Relaxed structures from a DFT study of these cases:
- MoCl5 adsorbed on a full inhibitor layer of acetylacetone (enol) (bound by Hacac + OH* → C5H7O2* + H2O; 3.1 per nm²) on amorphous Ta2O5 with 4.7 OH per nm²
- the reaction MoCl5 → MoCl4* + Cl* at a full inhibitor layer of acetylacetone (enol) (bound by Hacac + OH* → C5H7O2* + H2O; 3.1 per nm²) on amorphous Ta2O5 with 4.7 OH per nm²
- the reaction O-H* + MoCl5 → O-MoCl4* + HCl at a full inhibitor layer of acetylacetone (enol) (bound by Hacac + OH* → C5H7O2* + H2O; 3.1 per nm²) on amorphous Ta2O5 with 4.7 OH per nm²
- the reaction [C5H7O2]* + MoCl5 → Cl* + [C5H7O2]MoCl4* at a full inhibitor layer of acetylacetone (enol) (bound by Hacac + OH* → C5H7O2* + H2O; 3.1 per nm²) on amorphous Ta2O5 with 4.7 OH per nm²
- MoCl5 adsorbed on a full inhibitor layer of acetylacetone (enol) (bound by Hacac + OH* → C5H7O2* + H2O; 3.1 per nm²), less one molecule per cell, on amorphous Ta2O5 with 4.7 OH per nm²
- the reaction MoCl5 → MoCl4* + Cl* at a full inhibitor layer of acetylacetone (enol) (bound by Hacac + OH* → C5H7O2* + H2O; 3.1 per nm²), less one molecule per cell, on amorphous Ta2O5 with 4.7 OH per nm²
- the reaction O-H* + MoCl5 → O-MoCl4* + HCl at a full inhibitor layer of acetylacetone (enol) (bound by Hacac + OH* → C5H7O2* + H2O; 3.1 per nm²), less one molecule per cell, on amorphous Ta2O5 with 4.7 OH per nm²
- the reaction [C5H7O2]* + MoCl5 → Cl* + [C5H7O2]MoCl4* at a full inhibitor layer of acetylacetone (enol) (bound by Hacac + OH* → C5H7O2* + H2O; 3.1 per nm²), less one molecule per cell, on amorphous Ta2O5 with 4.7 OH per nm²

They can include metastable forms and reference structures, such as a clean host or a free molecule. Learned potentials proposed many of the starting structures, and made any amorphous part.

A slab (C15H30O69Ta24), relaxed in r2SCAN+rVV10 with the first 49 atoms held:
138
Lattice="11.1278 0 0 -0.443 11.4116 0 0 0 30" pbc="T T F"
H 3.724 9.519 6
H 2.882 7.387 6.176
O 2.842 9.295 6.318
O 2.924 6.495 6.567
H 0.595 9.244 6.573
H 1.854 0.684 7.546
O 0.745 9.534 7.479
H 6.773 5.905 7.679
O 9.882 7.999 7.74
O 7.698 6.181 7.752
O 4.599 10.291 7.785
O 2.536 0.328 8.125
O 4.84 5.154 8.054
Ta 2.679 9.712 8.248
Ta 3.183 6.081 8.387
O 7.596 0.341 8.471
O 9.711 10.951 8.577
H 5.228 4.593 8.747
O 1.61 5.16 8.701
O 10.525 2.332 8.774
O 10.202 5.142 8.752
Ta 9.133 6.652 8.841
O 3.209 7.957 8.753
Ta 5.841 0.005 9.033
O 1.934 2.64 8.963
Ta 10.502 9.309 9.037
O 4.866 1.625 9.154
Ta 9.224 1.087 9.33
Ta 0.371 3.85 9.551
O 7.918 2.576 9.663
O 1.227 9.525 9.707
Ta 3.028 1.444 9.814
O 8.508 8.423 9.819
O 3.427 10.754 9.916
O -0.254 7.551 10.129
O 3.652 5.793 10.381
O 8.093 5.995 10.474
O 5.946 4.169 10.618
O 5.814 10.594 10.649
Ta 7.89 4.029 10.814
O 9.86 3.814 10.904
O 9.649 0.663 11.041
O 5.704 8.032 10.97
O 10.435 9.963 11.014
O 1.763 1.004 11.234
O 3.557 2.826 11.165
O 1.224 3.877 11.188
Ta 7.494 7.897 11.373
O 2.809 8.551 11.393
Ta 4.343 4.617 11.55
Ta 0.812 8.447 11.563
Ta 4.319 9.615 11.638
Ta 0.233 0.01 12.213
O -0.065 2.025 12.521
O 1.363 6.777 12.548
O 7.755 9.382 12.497
O 7.983 3.508 12.564
Ta 1.961 2.685 12.694
O 1.002 9.983 12.698
O 3.723 11.093 12.677
O 10.33 8.055 12.808
O 5.377 5.546 12.875
Ta 10.021 3.566 12.975
O 2.945 4.575 12.972
O 9.949 5.422 12.98
O 7.73 6.83 13.029
O 4.819 8.86 13.373
O 3.618 2.24 13.596
O 1.603 0.871 13.683
O 9.755 11.089 13.711
O 0.759 3.912 13.776
Ta 1.76 5.76 14.042
Ta 9.688 6.942 14.133
Ta 8.28 10.104 14.198
Ta 3.406 0.464 14.324
Ta 6.535 5.892 14.322
O 6.803 11.257 14.288
O 9.305 3.126 14.686
O 2.993 7.007 14.743
O 0.172 6.461 15.02
O 8.747 8.439 15.012
O 2.964 9.991 14.97
O 6.398 4.151 15.091
Ta 4.135 8.526 15.099
O 8.358 5.687 15.218
O 5.632 7.068 15.365
O 5.002 0.773 15.464
O 2.415 4.352 15.666
O 2.488 1.248 16.015
Ta 8.058 3.746 15.967
Ta 6.671 0.295 16.12
O 5.556 9.641 16.111
O 8.16 10.728 16.204
O 7.486 2.009 16.398
C 3.002 4.203 16.776
H 0.956 7.829 16.947
H 1.128 9.565 16.889
H 8.425 10.139 16.914
H 5.542 9.298 17.03
C 2.934 1.662 17.142
H 4.528 5.638 17.093
O 3.513 8.372 17.055
O 9.666 4.089 17.178
H 2.905 6.273 17.207
C 3.195 2.985 17.472
C 3.521 5.423 17.465
H 0.714 5.53 17.476
C 1.228 8.698 17.552
O 7.154 4.628 17.652
H 3.327 11.22 17.73
O 6.481 0.035 17.992
C 2.659 8.613 17.977
C 9.933 4.954 18.093
C 3.162 0.599 18.171
H 2.198 0.156 18.435
C 0.25 5.135 18.384
H 0.547 8.804 18.395
H 3.636 3.114 18.453
H 3.574 5.303 18.545
H 5.893 10.636 18.515
H 0.716 4.165 18.568
C 7.588 5.406 18.568
C 8.948 5.66 18.77
H 6.03 6.803 18.855
O 5.387 9.041 18.924
H 3.651 0.968 19.07
H 0.432 5.813 19.215
C 3.051 8.802 19.294
C 6.557 6.039 19.435
H 9.241 6.348 19.548
H 5.823 5.289 19.733
C 4.397 8.999 19.697
H 2.277 8.912 20.041
H 6.994 6.514 20.31
C 4.669 9.217 21.167
H 5.223 10.149 21.293
H 5.316 8.413 21.525
H 3.765 9.242 21.773

A slab (C15Cl5H30MoO69Ta24, net moment 1 μB), relaxed in r2SCAN+rVV10 with the first 49 atoms held:
144
Lattice="11.1278 0 0 -0.443 11.4116 0 0 0 30" pbc="T T F"
H 3.724 9.519 6
H 2.882 7.387 6.176
O 2.842 9.295 6.318
O 2.924 6.495 6.567
H 0.595 9.244 6.573
H 1.854 0.684 7.546
O 0.745 9.534 7.479
H 6.773 5.905 7.679
O 9.882 7.999 7.74
O 7.698 6.181 7.752
O 4.599 10.291 7.785
O 2.536 0.328 8.125
O 4.84 5.154 8.054
Ta 2.679 9.712 8.248
Ta 3.183 6.081 8.387
O 7.596 0.341 8.471
O 9.711 10.951 8.577
H 5.228 4.593 8.747
O 1.61 5.16 8.701
O 10.525 2.332 8.774
O 10.202 5.142 8.752
Ta 9.133 6.652 8.841
O 3.209 7.957 8.753
Ta 5.841 0.005 9.033
O 1.934 2.64 8.963
Ta 10.502 9.309 9.037
O 4.866 1.625 9.154
Ta 9.224 1.087 9.33
Ta 0.371 3.85 9.551
O 7.918 2.576 9.663
O 1.227 9.525 9.707
Ta 3.028 1.444 9.814
O 8.508 8.423 9.819
O 3.427 10.754 9.916
O -0.254 7.551 10.129
O 3.652 5.793 10.381
O 8.093 5.995 10.474
O 5.946 4.169 10.618
O 5.814 10.594 10.649
Ta 7.89 4.029 10.814
O 9.86 3.814 10.904
O 9.649 0.663 11.041
O 5.704 8.032 10.97
O 10.435 9.963 11.014
O 1.763 1.004 11.234
O 3.557 2.826 11.165
O 1.224 3.877 11.188
Ta 7.494 7.897 11.373
O 2.809 8.551 11.393
Ta 4.339 4.617 11.552
Ta 0.817 8.447 11.562
Ta 4.323 9.609 11.649
Ta 0.238 0.009 12.211
O -0.062 2.024 12.518
O 7.769 9.385 12.481
O 7.997 3.503 12.564
O 1.36 6.781 12.552
Ta 1.969 2.686 12.696
O 1.007 9.988 12.696
O 3.731 11.112 12.663
O 10.332 8.064 12.81
Ta 10.04 3.578 12.946
O 5.372 5.549 12.879
O 2.94 4.58 12.971
O 9.952 5.432 12.963
O 7.722 6.829 13.032
O 4.796 8.873 13.389
O 3.628 2.257 13.585
O 1.611 0.885 13.694
O 9.765 11.104 13.717
O 0.76 3.908 13.786
Ta 1.763 5.769 14.054
Ta 9.691 6.947 14.127
Ta 8.293 10.101 14.186
Ta 3.43 0.473 14.311
Ta 6.516 5.912 14.328
O 6.795 11.217 14.269
O 9.323 3.14 14.679
O 2.999 7.004 14.735
O 0.166 6.461 15.013
O 8.733 8.43 14.987
O 2.943 10.015 14.953
O 6.376 4.163 15.099
Ta 4.108 8.546 15.136
O 8.358 5.669 15.212
O 5.024 0.777 15.436
O 5.616 7.091 15.358
O 2.398 4.379 15.698
Ta 8.062 3.761 15.915
O 2.544 1.3 16.015
Ta 6.685 0.281 16.106
O 5.506 9.662 16.162
O 8.171 10.712 16.197
H 0.291 2.029 16.348
O 7.506 2.01 16.3
C 2.964 4.25 16.824
H 0.956 9.424 16.799
H 8.38 10.085 16.9
H 0.832 7.696 17.023
O 3.388 8.389 17.021
H 9.962 1.391 17.102
C 3.048 1.701 17.124
H 4.129 6.005 17.08
H 5.447 9.357 17.102
C 10.881 1.945 17.303
O 9.597 3.938 17.257
C 3.269 3.027 17.474
C 1.091 8.626 17.539
C 3.31 5.488 17.583
H 2.453 6.158 17.564
H 3.441 11.231 17.641
C 10.565 3.31 17.777
O 6.547 0.097 17.98
H 0.387 1.406 18.003
Cl 8.017 7.825 18
C 2.529 8.624 17.953
C 3.338 0.628 18.127
Cl 6.959 4.663 18.07
H 3.733 3.156 18.443
H 0.413 8.788 18.376
H 2.39 0.2 18.468
H 3.613 5.291 18.609
H 5.948 10.733 18.554
C 0.204 3.948 18.781
O 5.227 9.22 18.862
H 3.903 0.984 18.987
O 9.915 5.809 19.022
H 1.095 3.451 19.135
C -0.125 5.158 19.342
C 2.916 8.875 19.252
C 4.257 9.16 19.648
Mo 8.152 6.243 19.678
H 1.039 6.8 20.005
H 2.14 8.994 19.998
C 0.73 5.815 20.366
Cl 6.05 6.494 20.499
H 1.614 5.219 20.579
Cl 8.549 4.414 21.088
C 4.486 9.495 21.099
Cl 8.961 7.784 21.177
H 0.149 5.971 21.277
H 5.552 9.498 21.318
H 4.078 10.489 21.307
H 3.971 8.792 21.756

A slab (C15Cl5H30MoO69Ta24, net moment 1 μB), relaxed in r2SCAN+rVV10 with the first 49 atoms held:
144
Lattice="11.1278 0 0 -0.443 11.4116 0 0 0 30" pbc="T T F"
H 3.724 9.519 6
H 2.882 7.387 6.176
O 2.842 9.295 6.318
O 2.924 6.495 6.567
H 0.595 9.244 6.573
H 1.854 0.684 7.546
O 0.745 9.534 7.479
H 6.773 5.905 7.679
O 9.882 7.999 7.74
O 7.698 6.181 7.752
O 4.599 10.291 7.785
O 2.536 0.328 8.125
O 4.84 5.154 8.054
Ta 2.679 9.712 8.248
Ta 3.183 6.081 8.387
O 7.596 0.341 8.471
O 9.711 10.951 8.577
H 5.228 4.593 8.747
O 1.61 5.16 8.701
O 10.525 2.332 8.774
O 10.202 5.142 8.752
Ta 9.133 6.652 8.841
O 3.209 7.957 8.753
Ta 5.841 0.005 9.033
O 1.934 2.64 8.963
Ta 10.502 9.309 9.037
O 4.866 1.625 9.154
Ta 9.224 1.087 9.33
Ta 0.371 3.85 9.551
O 7.918 2.576 9.663
O 1.227 9.525 9.707
Ta 3.028 1.444 9.814
O 8.508 8.423 9.819
O 3.427 10.754 9.916
O -0.254 7.551 10.129
O 3.652 5.793 10.381
O 8.093 5.995 10.474
O 5.946 4.169 10.618
O 5.814 10.594 10.649
Ta 7.89 4.029 10.814
O 9.86 3.814 10.904
O 9.649 0.663 11.041
O 5.704 8.032 10.97
O 10.435 9.963 11.014
O 1.763 1.004 11.234
O 3.557 2.826 11.165
O 1.224 3.877 11.188
Ta 7.494 7.897 11.373
O 2.809 8.551 11.393
Ta 4.34 4.617 11.553
Ta 0.817 8.447 11.562
Ta 4.323 9.609 11.65
Ta 0.239 0.009 12.211
O -0.062 2.025 12.519
O 7.77 9.385 12.481
O 7.997 3.503 12.564
O 1.361 6.782 12.551
Ta 1.969 2.686 12.697
O 1.007 9.988 12.696
O 3.731 11.111 12.664
O 10.333 8.064 12.809
Ta 10.041 3.579 12.946
O 5.371 5.55 12.879
O 2.94 4.58 12.971
O 9.953 5.433 12.962
O 7.722 6.829 13.032
O 4.796 8.872 13.389
O 3.627 2.257 13.586
O 1.61 0.885 13.694
O 9.765 11.104 13.717
O 0.76 3.908 13.786
Ta 1.763 5.769 14.053
Ta 9.692 6.947 14.127
Ta 8.293 10.101 14.186
Ta 3.429 0.472 14.312
Ta 6.516 5.911 14.327
O 6.796 11.218 14.267
O 9.325 3.142 14.68
O 3 7.003 14.735
O 0.167 6.461 15.013
O 8.733 8.43 14.987
O 2.944 10.014 14.954
O 6.377 4.164 15.098
Ta 4.109 8.546 15.136
O 8.36 5.668 15.211
O 5.023 0.776 15.436
O 5.616 7.09 15.359
O 2.398 4.378 15.697
Ta 8.063 3.761 15.916
O 2.542 1.298 16.014
Ta 6.686 0.281 16.104
O 5.508 9.662 16.159
O 8.171 10.711 16.196
H 0.264 2.01 16.343
O 7.505 2.01 16.297
C 2.964 4.248 16.822
H 0.957 9.419 16.818
H 8.379 10.084 16.9
H 0.838 7.69 17.031
O 3.392 8.388 17.022
H 9.948 1.378 17.125
C 3.051 1.699 17.122
H 4.122 6.008 17.078
H 5.452 9.356 17.1
C 10.871 1.933 17.307
O 9.597 3.932 17.26
C 3.269 3.025 17.472
C 3.307 5.486 17.584
H 2.447 6.152 17.57
C 1.097 8.617 17.552
H 3.423 11.217 17.627
C 10.562 3.3 17.781
O 6.554 0.098 17.978
H 0.387 1.397 18
Cl 8.025 7.82 18.009
C 2.537 8.617 17.959
C 3.35 0.627 18.122
Cl 6.96 4.66 18.069
H 3.733 3.154 18.442
H 0.423 8.772 18.394
H 2.404 0.22 18.495
H 3.615 5.289 18.608
H 5.954 10.731 18.551
C 0.203 3.933 18.786
O 5.239 9.223 18.853
H 3.946 0.979 18.962
O 9.921 5.798 19.032
H 1.091 3.432 19.141
C -0.121 5.144 19.348
C 2.93 8.869 19.256
C 4.271 9.166 19.643
Mo 8.156 6.234 19.683
H 1.064 6.774 20.002
H 2.158 8.986 20.006
C 0.737 5.798 20.371
Cl 6.052 6.486 20.5
H 1.61 5.191 20.596
Cl 8.541 4.396 21.081
C 4.508 9.534 21.085
Cl 8.969 7.767 21.188
H 4.231 10.583 21.23
H 0.154 5.973 21.278
H 5.563 9.421 21.327
H 3.897 8.938 21.763
